Relaxed surfaces of Be3Ni2Pd3 (P4/mmm)

Miller indices refer to the conventional cell with roughly a = 2.7 Å, c = 11.9 Å. A slab's termination, or an adsorbate's site, needn't be the most stable one. Unless it was free, the lattice is the bulk crystal's, which may come from another functional.

A (001) slab (Be3Ni2Pd3), relaxed in r2SCAN with the first 3 atoms held:
8
Lattice="2.6869 0 0 0 2.6869 0 0 0 24.2261" pbc="T T F"
Be 0 0 11.06
Ni 1.343 1.343 12.309
Be 0 0 13.585
Pd 1.343 1.343 7.164
Be 0 0 8.532
Ni 1.343 1.343 9.809
Pd 1.343 1.343 14.98
Pd 0 0 17.059
